Relaxed structures: Al0.0625Ga0.9375As0.4375Sb0.5625/GaAs0.75Sb0.25 on InP(001)

Each layer is strained to the substrate's lattice, and an alloy is one quasirandom cell.

A superlattice of the two layers (Al2As29Ga46Sb19), relaxed in r2SCAN:
96
Lattice="8.3226 0 0 0 8.3226 0 0 0 34.7594" pbc="T T T"
Ga 4.165 4.082 0.71
Ga 0 4.156 0.667
Ga 0.11 0.01 0.757
Ga 4.043 0.068 0.811
Sb 6.244 0.009 2.229
As 2.072 0.007 2.272
Sb 2.077 4.161 2.265
Sb 6.246 4.158 2.276
Al 2.154 1.968 3.741
Ga 6.179 2.054 3.816
Ga 2.085 6.345 3.759
Ga 6.24 6.278 3.829
As 4.148 2.028 5.196
As 0.013 6.308 5.187
As 4.149 6.287 5.177
Sb 0.013 2.047 5.28
Ga 4.149 4.166 6.481
Ga 0.01 4.306 6.601
Ga 4.161 8.307 6.654
Ga 8.32 8.21 6.772
Sb 2.117 4.196 8.104
Sb 6.205 4.197 8.103
As 2.114 8.274 8.094
As 6.206 8.274 8.095
Ga 2.085 1.97 9.498
Ga 6.239 1.959 9.515
Ga 2.183 6.34 9.614
Ga 6.131 6.353 9.628
Sb 0.014 2.019 11.09
Sb 4.151 2.036 11.087
Sb 0.007 6.297 11.099
As 4.146 6.311 11.078
Ga 4.157 4.291 12.468
Ga 0.001 4.159 12.594
Ga 4.097 8.214 12.625
Ga 0.099 8.318 12.749
Sb 2.126 4.194 14.11
Sb 6.195 4.206 14.115
As 2.14 8.275 14.127
Sb 6.213 8.284 14.172
Al 2.223 1.959 15.536
Ga 6.086 2.094 15.646
Ga 2.089 6.336 15.663
Ga 6.243 6.235 15.782
Sb 0.016 2.056 16.981
As 4.117 2.05 17.109
As 0.037 6.277 17.099
As 4.131 6.268 17.106
Ga 0.112 4.217 18.444
Ga 4.055 4.169 18.441
Ga 4.162 8.312 18.54
Ga 8.315 8.28 18.549
As 2.069 0.004 19.898
As 6.252 0.004 19.947
As 2.073 4.158 19.901
Sb 6.255 4.164 19.9
Ga 2.022 6.248 21.239
Ga 2.073 2.072 21.291
Ga 6.251 2.005 21.413
Ga 6.333 6.328 21.375
As 0.051 2.065 22.739
As 4.112 2.064 22.734
As 0.066 6.257 22.741
Sb 4.125 6.253 22.772
Ga 0.112 0.005 24.137
Ga 0.098 4.155 24.114
Ga 4.047 0.101 24.215
Ga 4.062 4.056 24.194
As 2.063 0.018 25.636
Sb 6.255 0.02 25.631
As 2.064 4.141 25.626
Sb 6.256 4.141 25.627
Ga 2.064 2.069 27.024
Ga 2.08 6.251 27.003
Ga 6.257 2.082 27.205
Ga 6.238 6.24 27.172
As 0.051 2.072 28.462
As 4.112 2.073 28.473
As 4.112 6.25 28.468
As 0.045 6.252 28.462
Ga 0.033 0.021 29.844
Ga 0.101 4.144 29.791
Ga 4.054 4.163 29.827
Ga 4.127 8.322 29.874
As 6.264 0.021 31.211
As 2.059 0.014 31.258
As 2.055 4.145 31.259
Sb 6.259 4.153 31.266
Ga 1.987 6.243 32.58
Ga 6.244 1.968 32.74
Ga 2.074 2.075 32.664
Ga 6.354 6.369 32.666
As 0.028 2.049 34.087
As 4.131 2.041 34.088
As 0.038 6.277 34.09
Sb 4.14 6.273 34.053
